Relaxed structures from a DFT study of these cases:
- HfCl4 adsorbed on a full inhibitor layer of butylamine (bound by BuNH2 + OH* → C4H10N* + H2O; 4.2 per nm²) on amorphous HfO2 with 6.7 OH per nm²
- the reaction HfCl4 → HfCl3* + Cl* at a full inhibitor layer of butylamine (bound by BuNH2 + OH* → C4H10N* + H2O; 4.2 per nm²) on amorphous HfO2 with 6.7 OH per nm²
- the reaction O-H* + HfCl4 → O-HfCl3* + HCl at a full inhibitor layer of butylamine (bound by BuNH2 + OH* → C4H10N* + H2O; 4.2 per nm²) on amorphous HfO2 with 6.7 OH per nm²
- the reaction [C4H10N]* + HfCl4 → Cl* + [C4H10N]HfCl3 at a full inhibitor layer of butylamine (bound by BuNH2 + OH* → C4H10N* + H2O; 4.2 per nm²) on amorphous HfO2 with 6.7 OH per nm²
- HfCl4 adsorbed on a full inhibitor layer of butylamine (bound by BuNH2 + OH* → C4H10N* + H2O; 4.2 per nm²), less one molecule per cell, on amorphous HfO2 with 6.7 OH per nm²
- the reaction HfCl4 → HfCl3* + Cl* at a full inhibitor layer of butylamine (bound by BuNH2 + OH* → C4H10N* + H2O; 4.2 per nm²), less one molecule per cell, on amorphous HfO2 with 6.7 OH per nm²
- the reaction [C4H10N]* + HfCl4 → Cl* + [C4H10N]HfCl3 at a full inhibitor layer of butylamine (bound by BuNH2 + OH* → C4H10N* + H2O; 4.2 per nm²), less one molecule per cell, on amorphous HfO2 with 6.7 OH per nm²
- the reaction O-H* + HfCl4 → O-HfCl3* + HCl at a full inhibitor layer of butylamine (bound by BuNH2 + OH* → C4H10N* + H2O; 4.2 per nm²), less one molecule per cell, on amorphous HfO2 with 6.7 OH per nm²

They can include metastable forms and reference structures, such as a clean host or a free molecule. Learned potentials proposed many of the starting structures, and made any amorphous part.

A slab (C16Cl4H50Hf29N4O59), relaxed in r2SCAN+rVV10 with the first 49 atoms held:
162
Lattice="11.0452 0 0 -0.3012 10.8186 0 0 0 30" pbc="T T F"
H 3.936 6.808 6
O 4.147 7.473 6.655
H 0.503 1.544 7.021
H 2.618 3.776 7.005
O 1.034 0.885 7.479
O 1.971 3.436 7.627
H 6.892 8.544 7.691
O 1.544 9.102 7.87
O 9.528 8.735 8.066
Hf 3.057 7.979 8.209
H 4.377 10.627 8.22
O 2.018 6.307 8.3
O 4.565 9.685 8.312
O 6.901 8.257 8.61
Hf -0.088 9.996 8.559
O 10.165 4.413 8.75
Hf 2.333 1.742 8.914
O 4.261 1.958 8.916
Hf 1.026 4.792 8.981
H 6.879 6.044 8.958
O 9.872 0.572 9.287
O 6.962 5.309 9.578
O 7.571 2.533 9.751
Hf 8.725 8.243 9.782
O 1.72 0.124 9.932
Hf 5.617 9.168 10.042
O 1.548 3.061 10.13
Hf 8.717 4.309 10.109
O 3.958 7.954 10.117
Hf 5.618 2.347 10.356
O 9.403 6.454 10.389
O 10.53 9.066 10.431
O 5.564 0.263 10.567
Hf 8.797 1.012 10.78
O 7.66 9.826 10.836
O 0.983 5.385 10.872
O 5.046 4.194 10.951
O 6.887 7.56 10.973
O 9.74 2.813 11.216
Hf 6.206 5.764 11.69
O 1.466 8.172 11.661
Hf 0.733 10.249 11.7
Hf -0.152 6.857 11.828
Hf 0.517 3.438 11.92
O 7.726 4.499 11.956
O 4.279 2.079 12.061
O 6.846 1.814 12.203
Hf 3.387 7.977 12.179
O 5.192 9.052 12.168
O 9.954 0.168 12.264
O 0.973 1.477 12.328
O 4.156 6.104 12.338
O 2.809 10.176 12.533
Hf 5.154 0.294 12.637
O 10.274 5.04 12.581
Hf 4.016 3.992 12.74
O 9.419 8.082 12.79
Hf 7.378 8.688 12.754
O 2.099 3.833 13.203
O 6.711 6.888 13.465
O 6.689 10.459 13.497
Hf 7.45 3.122 13.622
O 5.723 4.223 13.655
O 0.446 9.912 13.712
O 0.443 6.792 13.922
Hf 10.782 1.072 13.985
O 8.858 1.742 14.22
O -0.043 3.184 14.187
O 3.05 8.119 14.244
O 4.433 0.197 14.526
Hf 10.201 5.123 14.564
Hf 10.166 8.61 14.741
Hf 2.257 10.146 14.741
O 8.272 4.715 14.755
O 7.945 8.753 14.832
O 1.639 1.209 15.007
H 5.747 4.926 14.976
Hf 7.919 0.145 15.142
O 3.048 5.143 15.149
O 6.589 1.889 15.156
Hf 1.851 3.292 15.214
O 3.834 2.824 15.421
Hf 7.463 6.699 15.395
Hf 1.964 6.892 15.37
O 9.628 10.519 15.355
O 9.489 6.834 15.56
O 0.968 8.641 15.824
O 5.856 5.383 15.883
O 0.616 5.047 16.049
Hf 4.938 1.334 16.144
O 6.226 10.625 16.651
N 3.129 10.566 16.818
Hf 4.208 4.778 16.918
H 6.162 9.684 16.926
O 3.212 6.721 17.036
H 3.67 9.718 17.014
Cl 10.696 2.334 17.131
N 6.939 7.641 17.19
O 2.263 3.766 17.426
H 8.335 9.203 17.421
H 7.129 2.639 17.653
H 1.25 10.156 17.726
H 6.391 7.049 17.814
N 5.039 2.785 17.851
H 3.083 7.142 17.892
C 2.164 10.729 17.926
H 2.145 0.96 17.961
Hf 0.257 4.596 18.05
C 7.992 8.313 17.97
H 2.397 3.062 18.075
H 8.883 7.681 18.086
Cl 8.958 4.948 18.241
C 6.397 2.752 18.46
H 4.387 2.642 18.624
Cl 0.67 6.866 18.719
N 4.665 5.456 18.813
H 6.643 3.714 18.921
H 6.248 0.693 19.024
H 4.844 7.534 19.163
H 3.067 9.266 19.199
H 6.658 9.381 19.291
C 2.724 10.308 19.273
H 5.16 4.789 19.396
C 7.555 8.75 19.358
H 3.915 0.085 19.514
C 6.563 1.636 19.483
H 8.947 10.382 19.518
C 4.384 6.643 19.617
H 7.629 1.526 19.709
H 3.298 6.833 19.66
H 7.266 7.86 19.932
Cl 0.976 3.62 20.118
H 9.554 8.852 20.12
C 8.665 9.491 20.093
H 0.815 9.832 20.121
C 1.701 10.414 20.396
H 1.671 0.635 20.489
H 4.776 2.216 20.58
C 5.8 1.873 20.788
H 5.916 6.265 21.08
C 4.852 6.535 21.061
H 6.653 3.833 21.223
H 5.679 0.92 21.311
H 4.144 4.534 21.464
H 4.781 7.527 21.523
C 8.277 9.891 21.509
H 7.394 10.535 21.508
C 6.498 2.866 21.708
H 2.537 8.864 21.659
C 2.247 9.916 21.727
H 2.982 5.79 21.807
C 4.046 5.539 21.888
H 7.48 2.486 21.998
H 9.083 10.433 22.008
H 3.13 10.486 22.028
H 8.041 9.011 22.112
H 1.506 10.005 22.523
H 5.922 3.041 22.617
C 4.469 5.529 23.35
H 5.533 5.304 23.45
H 4.296 6.505 23.81
H 3.913 4.786 23.924

A slab (C16H50Hf28N4O59), relaxed in r2SCAN+rVV10 with the first 49 atoms held:
157
Lattice="11.0452 0 0 -0.3012 10.8186 0 0 0 30" pbc="T T F"
H 3.936 6.808 6
O 4.147 7.473 6.655
H 0.503 1.544 7.021
H 2.618 3.776 7.005
O 1.034 0.885 7.479
O 1.971 3.436 7.627
H 6.892 8.544 7.691
O 1.544 9.102 7.87
O 9.528 8.735 8.066
Hf 3.057 7.979 8.209
H 4.377 10.627 8.22
O 2.018 6.307 8.3
O 4.565 9.685 8.312
O 6.901 8.257 8.61
Hf -0.088 9.996 8.559
O 10.165 4.413 8.75
Hf 2.333 1.742 8.914
O 4.261 1.958 8.916
Hf 1.026 4.792 8.981
H 6.879 6.044 8.958
O 9.872 0.572 9.287
O 6.962 5.309 9.578
O 7.571 2.533 9.751
Hf 8.725 8.243 9.782
O 1.72 0.124 9.932
Hf 5.617 9.168 10.042
O 1.548 3.061 10.13
Hf 8.717 4.309 10.109
O 3.958 7.954 10.117
Hf 5.618 2.347 10.356
O 9.403 6.454 10.389
O 10.53 9.066 10.431
O 5.564 0.263 10.567
Hf 8.797 1.012 10.78
O 7.66 9.826 10.836
O 0.983 5.385 10.872
O 5.046 4.194 10.951
O 6.887 7.56 10.973
O 9.74 2.813 11.216
Hf 6.206 5.764 11.69
O 1.466 8.172 11.661
Hf 0.733 10.249 11.7
Hf -0.152 6.857 11.828
Hf 0.517 3.438 11.92
O 7.726 4.499 11.956
O 4.279 2.079 12.061
O 6.846 1.814 12.203
Hf 3.387 7.977 12.179
O 5.192 9.052 12.168
O 9.972 0.183 12.26
O 4.175 6.118 12.346
O 1.004 1.493 12.357
O 2.792 10.191 12.536
Hf 5.148 0.292 12.629
O 10.286 5.035 12.595
Hf 7.377 8.684 12.749
Hf 4.046 3.964 12.817
O 9.406 8.099 12.795
O 2.078 4 13.155
O 6.734 6.889 13.466
O 6.704 10.462 13.475
Hf 7.48 3.15 13.59
O 5.802 4.309 13.636
O 0.441 9.915 13.727
O 0.393 6.86 13.902
Hf 10.791 1.069 13.993
O -0.045 3.154 14.214
O 3.007 8.121 14.239
O 8.865 1.751 14.265
O 4.47 0.058 14.536
Hf 10.245 5.14 14.58
Hf 10.156 8.613 14.747
O 8.299 4.699 14.834
Hf 2.244 10.097 14.759
O 3.87 2.798 14.902
O 7.934 8.752 14.858
H 5.75 4.961 15
Hf 7.9 0.152 15.125
O 1.574 1.226 15.1
O 6.557 1.897 15.068
Hf 1.887 3.346 15.116
O 3.223 5.242 15.131
Hf 1.908 6.814 15.34
Hf 7.487 6.678 15.385
O 9.615 10.532 15.389
O 9.508 6.836 15.605
O 0.762 5.024 15.833
O 5.864 5.41 15.914
O 0.966 8.622 15.851
Hf 4.853 1.444 15.966
O 6.222 10.76 16.674
N 3.111 10.671 16.815
Hf 4.181 4.908 16.951
H 6.108 9.847 16.987
H 3.7 9.861 17.029
O 2.532 3.501 17.193
O 2.902 6.662 17.175
H 7.236 2.846 17.286
N 7.056 7.492 17.271
H 8.47 9.03 17.395
N 5.17 2.962 17.624
H 1.816 3.894 17.706
C 2.485 0.031 17.944
H 2.044 1.03 17.86
H 6.483 6.93 17.897
H 1.352 10.134 17.875
H 2.814 7.174 17.981
C 8.067 8.226 18.027
C 6.565 3.032 18.129
H 8.939 7.594 18.27
H 4.558 2.748 18.413
H 6.807 4.047 18.474
H 6.495 1.046 18.91
N 4.64 5.61 18.859
H 6.712 9.496 19.134
C 6.83 2.03 19.249
H 4.763 7.697 19.166
C 7.577 8.848 19.327
C 2.864 10.697 19.296
H 4.02 0.565 19.36
H 7.911 1.948 19.41
H 5.25 5.003 19.397
H 3.288 9.685 19.372
H 8.98 10.474 19.371
C 4.343 6.799 19.645
H 3.25 6.963 19.707
H 7.223 8.053 19.995
C 8.674 9.647 20.022
H 9.558 9.01 20.138
H 1.864 1.152 20.435
H 5.135 2.745 20.401
H 1.039 10.301 20.359
C 2.226 0.118 20.471
C 6.164 2.399 20.576
H 7.074 4.371 20.766
H 5.912 6.531 21.092
C 4.835 6.743 21.085
H 6.062 1.505 21.197
H 7.677 0.015 21.288
C 6.939 3.458 21.351
C 8.25 10.186 21.381
H 4.261 4.716 21.541
H 4.72 7.739 21.53
H 7.935 3.086 21.606
C 2.586 10.666 21.815
C 4.107 5.72 21.949
H 3.029 5.909 21.89
H 2.911 9.624 21.884
H 9.047 10.765 21.853
H 3.771 0.475 21.95
H 7.984 9.37 22.059
H 6.434 3.73 22.278
H 2.21 0.04 22.649
C 4.558 5.766 23.402
H 5.635 5.605 23.485
H 4.34 6.74 23.846
H 4.059 5.005 24.005

A slab (C16H50Hf28N4O59), relaxed in r2SCAN+rVV10 with the first 49 atoms held:
157
Lattice="11.0452 0 0 -0.3012 10.8186 0 0 0 30" pbc="T T F"
H 3.936 6.808 6
O 4.147 7.473 6.655
H 0.503 1.544 7.021
H 2.618 3.776 7.005
O 1.034 0.885 7.479
O 1.971 3.436 7.627
H 6.892 8.544 7.691
O 1.544 9.102 7.87
O 9.528 8.735 8.066
Hf 3.057 7.979 8.209
H 4.377 10.627 8.22
O 2.018 6.307 8.3
O 4.565 9.685 8.312
O 6.901 8.257 8.61
Hf -0.088 9.996 8.559
O 10.165 4.413 8.75
Hf 2.333 1.742 8.914
O 4.261 1.958 8.916
Hf 1.026 4.792 8.981
H 6.879 6.044 8.958
O 9.872 0.572 9.287
O 6.962 5.309 9.578
O 7.571 2.533 9.751
Hf 8.725 8.243 9.782
O 1.72 0.124 9.932
Hf 5.617 9.168 10.042
O 1.548 3.061 10.13
Hf 8.717 4.309 10.109
O 3.958 7.954 10.117
Hf 5.618 2.347 10.356
O 9.403 6.454 10.389
O 10.53 9.066 10.431
O 5.564 0.263 10.567
Hf 8.797 1.012 10.78
O 7.66 9.826 10.836
O 0.983 5.385 10.872
O 5.046 4.194 10.951
O 6.887 7.56 10.973
O 9.74 2.813 11.216
Hf 6.206 5.764 11.69
O 1.466 8.172 11.661
Hf 0.733 10.249 11.7
Hf -0.152 6.857 11.828
Hf 0.517 3.438 11.92
O 7.726 4.499 11.956
O 4.279 2.079 12.061
O 6.846 1.814 12.203
Hf 3.387 7.977 12.179
O 5.192 9.052 12.168
O 9.975 0.182 12.256
O 4.173 6.119 12.347
O 1.005 1.494 12.355
O 2.796 10.191 12.536
Hf 5.147 0.291 12.632
O 10.283 5.035 12.593
Hf 4.044 3.963 12.815
O 9.405 8.103 12.791
Hf 7.373 8.684 12.752
O 2.076 4.003 13.156
O 6.737 6.887 13.462
O 6.702 10.463 13.486
Hf 7.478 3.15 13.587
O 5.801 4.31 13.627
O 0.446 9.917 13.726
O 0.397 6.858 13.899
Hf 10.789 1.07 13.99
O -0.048 3.154 14.21
O 3.005 8.127 14.246
O 8.862 1.75 14.262
O 4.463 0.073 14.54
Hf 10.244 5.138 14.577
Hf 10.153 8.615 14.736
O 8.301 4.693 14.842
Hf 2.245 10.101 14.761
O 3.87 2.81 14.898
O 7.928 8.748 14.865
H 5.732 4.98 14.978
Hf 7.895 0.157 15.137
O 1.571 1.234 15.094
O 6.553 1.898 15.069
Hf 1.883 3.351 15.116
O 3.217 5.255 15.133
Hf 1.9 6.82 15.345
Hf 7.49 6.672 15.386
O 9.613 10.526 15.374
O 9.514 6.838 15.592
O 0.755 5.019 15.837
O 5.847 5.428 15.891
O 0.959 8.626 15.855
Hf 4.847 1.458 15.973
O 6.184 10.754 16.664
N 3.076 10.716 16.829
Hf 4.179 4.918 16.948
H 6.056 9.844 16.974
H 9.2 2.159 17.083
H 7.245 3.091 17.058
H 3.632 9.904 17.109
O 2.55 3.494 17.193
O 2.855 6.643 17.2
N 7.077 7.432 17.285
H 8.469 8.977 17.359
N 5.23 3.006 17.603
H 1.937 1.117 17.702
H 1.837 3.861 17.73
H 1.273 10.225 17.829
C 2.388 0.141 17.891
H 9.117 0.575 17.89
H 6.468 6.89 17.892
C 9.405 1.623 18.017
C 6.658 3.189 17.973
H 9.531 6.771 18.046
H 2.714 7.109 18.026
C 7.997 8.261 18.048
H 10.489 1.631 18.157
H 6.845 4.212 18.331
H 10.586 9.008 18.318
H 4.709 2.775 18.45
H 6.833 1.195 18.759
N 4.696 5.662 18.822
C 9.13 7.506 18.751
H 4.511 7.743 18.802
H 7.469 8.884 18.791
C 7.145 2.209 19.033
H 0.752 6.93 19.059
C 8.666 2.241 19.2
C 10.255 8.434 19.191
C 2.971 0.113 19.296
H 3.856 0.764 19.347
H 8.995 3.276 19.348
H 5.23 5.029 19.411
C 4.506 6.919 19.53
H 3.034 9.919 19.521
H 8.737 6.944 19.608
C 0.4 7.682 19.772
H 9.881 9.165 19.919
H 6.66 2.447 19.988
H 3.529 6.962 20.047
H 1.233 8.354 20.001
H 8.939 1.698 20.11
H 6.57 7.057 20.077
H 1.699 1.593 20.185
H 0.726 10.794 20.198
C 1.955 0.539 20.349
H 5.529 9.338 20.259
C 5.597 7.215 20.553
H 0.134 7.157 20.694
C 5.531 8.635 21.101
H 5.534 6.492 21.377
H 7.647 8.852 21.502
H 4.581 8.787 21.624
C 2.448 0.338 21.774
H 3.391 0.865 21.943
C 6.694 8.961 22.027
H 2.323 10.098 21.979
H 6.635 9.984 22.402
H 1.725 0.702 22.507
H 6.715 8.289 22.889

A slab (C16H50Hf28N4O59), relaxed in r2SCAN+rVV10 with the first 49 atoms held:
157
Lattice="11.0452 0 0 -0.3012 10.8186 0 0 0 30" pbc="T T F"
H 3.936 6.808 6
O 4.147 7.473 6.655
H 0.503 1.544 7.021
H 2.618 3.776 7.005
O 1.034 0.885 7.479
O 1.971 3.436 7.627
H 6.892 8.544 7.691
O 1.544 9.102 7.87
O 9.528 8.735 8.066
Hf 3.057 7.979 8.209
H 4.377 10.627 8.22
O 2.018 6.307 8.3
O 4.565 9.685 8.312
O 6.901 8.257 8.61
Hf -0.088 9.996 8.559
O 10.165 4.413 8.75
Hf 2.333 1.742 8.914
O 4.261 1.958 8.916
Hf 1.026 4.792 8.981
H 6.879 6.044 8.958
O 9.872 0.572 9.287
O 6.962 5.309 9.578
O 7.571 2.533 9.751
Hf 8.725 8.243 9.782
O 1.72 0.124 9.932
Hf 5.617 9.168 10.042
O 1.548 3.061 10.13
Hf 8.717 4.309 10.109
O 3.958 7.954 10.117
Hf 5.618 2.347 10.356
O 9.403 6.454 10.389
O 10.53 9.066 10.431
O 5.564 0.263 10.567
Hf 8.797 1.012 10.78
O 7.66 9.826 10.836
O 0.983 5.385 10.872
O 5.046 4.194 10.951
O 6.887 7.56 10.973
O 9.74 2.813 11.216
Hf 6.206 5.764 11.69
O 1.466 8.172 11.661
Hf 0.733 10.249 11.7
Hf -0.152 6.857 11.828
Hf 0.517 3.438 11.92
O 7.726 4.499 11.956
O 4.279 2.079 12.061
O 6.846 1.814 12.203
Hf 3.387 7.977 12.179
O 5.192 9.052 12.168
O 9.978 0.182 12.255
O 1.008 1.496 12.359
O 4.172 6.122 12.352
O 2.794 10.192 12.543
Hf 5.148 0.294 12.635
O 10.286 5.037 12.601
Hf 7.376 8.686 12.747
Hf 4.044 3.954 12.819
O 9.41 8.104 12.793
O 2.071 4.02 13.156
O 6.742 6.892 13.462
O 6.703 10.463 13.477
Hf 7.473 3.158 13.584
O 5.802 4.333 13.626
O 0.446 9.918 13.728
O 0.399 6.86 13.909
Hf 10.789 1.072 13.993
O -0.045 3.156 14.217
O 3 8.117 14.249
O 8.86 1.756 14.255
O 4.472 0.068 14.545
Hf 10.247 5.144 14.588
Hf 10.153 8.619 14.737
O 3.87 2.804 14.811
O 8.298 4.702 14.846
Hf 2.249 10.101 14.759
O 7.932 8.756 14.856
O 6.538 1.897 15.039
H 5.716 5.022 14.975
Hf 7.887 0.167 15.128
O 1.572 1.233 15.097
Hf 1.881 3.355 15.111
O 3.198 5.233 15.175
Hf 7.488 6.695 15.387
Hf 1.9 6.825 15.364
O 9.61 10.531 15.374
O 9.513 6.846 15.604
O 0.759 5.016 15.851
O 5.827 5.479 15.886
O 0.959 8.629 15.864
Hf 4.826 1.496 15.956
O 6.194 10.786 16.669
H 9.319 2.561 16.78
N 3.088 10.711 16.814
H 7.338 3.273 16.852
Hf 4.189 4.927 16.964
H 6.076 9.877 16.986
O 2.691 3.361 17.14
H 3.698 9.927 17.063
O 2.929 6.696 17.199
N 7.044 7.489 17.269
H 8.471 9.006 17.361
N 5.378 3.049 17.519
H 9.604 1.018 17.609
H 1.83 0.954 17.677
C 9.693 2.105 17.702
H 10.764 2.326 17.747
C 6.806 3.329 17.801
C 2.446 0.086 17.923
H 2.129 3.37 17.922
H 6.391 7.006 17.878
H 2.844 7.213 18.002
C 7.968 8.305 18.043
H 1.455 10.053 17.997
H 9.46 6.773 18.085
H 6.948 4.364 18.152
H 4.925 2.828 18.407
H 10.566 8.99 18.384
H 7.232 1.356 18.551
C 7.437 2.396 18.827
C 9.061 7.523 18.776
H 7.437 8.941 18.772
C 8.948 2.615 18.931
N 4.575 5.478 18.936
H 9.153 3.683 19.074
H 0.691 6.901 19.11
H 3.922 1.053 19.157
H 5.026 8.229 19.158
C 10.203 8.417 19.246
C 3.152 0.275 19.26
H 5.332 4.919 19.321
H 1.04 2.186 19.458
H 3.392 10.169 19.491
H 8.626 6.977 19.624
H 9.332 2.105 19.821
H 6.966 2.565 19.805
H 3.132 6.757 19.77
C 0.317 7.628 19.839
C 4.162 6.423 19.96
H 9.834 9.151 19.974
C 5.069 7.647 20.09
H 1.147 8.279 20.128
H 6.108 7.305 20.178
C 1.684 2.06 20.331
H 2.502 2.786 20.265
C 2.228 0.637 20.419
H 5.565 10.365 20.451
H 1.092 10.745 20.455
H 0.01 7.07 20.728
H 4.109 5.927 20.94
H 1.084 2.318 21.206
H 3.682 8.853 21.216
C 4.731 8.538 21.277
H 2.772 0.52 21.361
C 5.636 9.761 21.36
H 6.682 9.462 21.47
H 4.814 7.954 22.201
H 5.38 10.401 22.207

A slab (C16H50Hf28N4O59), relaxed in r2SCAN+rVV10 with the first 49 atoms held:
157
Lattice="11.0452 0 0 -0.3012 10.8186 0 0 0 30" pbc="T T F"
H 3.936 6.808 6
O 4.147 7.473 6.655
H 0.503 1.544 7.021
H 2.618 3.776 7.005
O 1.034 0.885 7.479
O 1.971 3.436 7.627
H 6.892 8.544 7.691
O 1.544 9.102 7.87
O 9.528 8.735 8.066
Hf 3.057 7.979 8.209
H 4.377 10.627 8.22
O 2.018 6.307 8.3
O 4.565 9.685 8.312
O 6.901 8.257 8.61
Hf -0.088 9.996 8.559
O 10.165 4.413 8.75
Hf 2.333 1.742 8.914
O 4.261 1.958 8.916
Hf 1.026 4.792 8.981
H 6.879 6.044 8.958
O 9.872 0.572 9.287
O 6.962 5.309 9.578
O 7.571 2.533 9.751
Hf 8.725 8.243 9.782
O 1.72 0.124 9.932
Hf 5.617 9.168 10.042
O 1.548 3.061 10.13
Hf 8.717 4.309 10.109
O 3.958 7.954 10.117
Hf 5.618 2.347 10.356
O 9.403 6.454 10.389
O 10.53 9.066 10.431
O 5.564 0.263 10.567
Hf 8.797 1.012 10.78
O 7.66 9.826 10.836
O 0.983 5.385 10.872
O 5.046 4.194 10.951
O 6.887 7.56 10.973
O 9.74 2.813 11.216
Hf 6.206 5.764 11.69
O 1.466 8.172 11.661
Hf 0.733 10.249 11.7
Hf -0.152 6.857 11.828
Hf 0.517 3.438 11.92
O 7.726 4.499 11.956
O 4.279 2.079 12.061
O 6.846 1.814 12.203
Hf 3.387 7.977 12.179
O 5.192 9.052 12.168
O 9.975 0.182 12.258
O 4.175 6.12 12.349
O 1.006 1.494 12.358
O 2.795 10.192 12.54
Hf 5.146 0.292 12.632
O 10.286 5.036 12.601
Hf 7.379 8.685 12.746
Hf 4.046 3.958 12.819
O 9.41 8.103 12.795
O 2.077 4.001 13.154
O 6.744 6.892 13.463
O 6.704 10.462 13.474
Hf 7.479 3.155 13.583
O 5.804 4.323 13.628
O 0.445 9.918 13.728
O 0.394 6.861 13.907
Hf 10.792 1.071 13.993
O -0.044 3.155 14.216
O 3.006 8.12 14.243
O 8.864 1.756 14.254
O 4.471 0.074 14.542
Hf 10.247 5.143 14.588
Hf 10.158 8.617 14.745
O 8.299 4.702 14.843
Hf 2.249 10.101 14.761
O 3.878 2.809 14.866
O 7.935 8.756 14.858
H 5.732 5.015 14.963
Hf 7.894 0.163 15.121
O 1.575 1.228 15.102
O 6.55 1.896 15.053
Hf 1.883 3.35 15.114
O 3.208 5.238 15.137
Hf 1.904 6.821 15.348
Hf 7.491 6.698 15.387
O 9.613 10.534 15.383
O 9.514 6.843 15.613
O 0.766 5.016 15.841
O 5.838 5.472 15.877
O 0.967 8.628 15.855
Hf 4.845 1.473 15.969
O 6.207 10.756 16.658
H 9.361 2.882 16.83
N 3.115 10.678 16.819
H 7.292 3.318 16.862
Hf 4.189 4.915 16.935
H 6.087 9.836 16.948
H 3.735 9.89 17.028
O 2.635 3.408 17.167
O 2.911 6.67 17.18
N 7.048 7.508 17.274
H 8.46 9.045 17.395
H 9.752 1.297 17.513
N 5.346 3.042 17.548
C 9.748 2.373 17.717
H 1.892 0.896 17.767
H 10.792 2.676 17.832
C 6.774 3.336 17.82
H 1.99 3.592 17.858
H 6.455 6.96 17.896
C 2.494 0.003 17.953
H 2.819 7.177 17.988
C 8.028 8.267 18.042
H 1.488 9.978 17.988
H 6.898 4.362 18.2
H 8.887 7.645 18.348
H 4.893 2.819 18.436
H 7.309 1.354 18.476
C 7.443 2.39 18.807
N 4.63 5.58 18.86
C 8.932 2.705 18.964
H 6.612 9.566 19.032
H 9.049 3.768 19.206
H 4.655 7.67 19.178
C 3.219 0.111 19.29
H 3.908 0.966 19.259
C 7.481 8.946 19.292
H 8.874 10.578 19.289
H 5.278 4.992 19.374
H 3.549 10.04 19.419
H 0.758 1.535 19.629
C 4.312 6.744 19.671
H 9.333 2.15 19.818
H 6.944 2.477 19.781
H 3.22 6.849 19.801
H 7.117 8.179 19.987
C 8.527 9.807 19.988
H 9.405 9.193 20.219
H 2.108 2.409 20.364
C 2.288 0.251 20.492
C 1.461 1.532 20.465
H 1.317 10.203 20.532
H 7.442 0.277 21.046
H 5.997 6.528 20.981
C 4.917 6.706 21.067
H 5.105 8.831 21.29
C 8.007 10.463 21.259
H 2.884 0.222 21.409
H 0.88 1.653 21.381
H 4.504 5.85 21.615
H 9.069 0.27 21.732
C 4.674 7.991 21.847
H 3.597 8.183 21.903
H 7.694 9.711 21.988
H 6.342 7.769 23.214
C 5.265 7.951 23.25
H 4.816 7.15 23.842
H 5.104 8.89 23.781
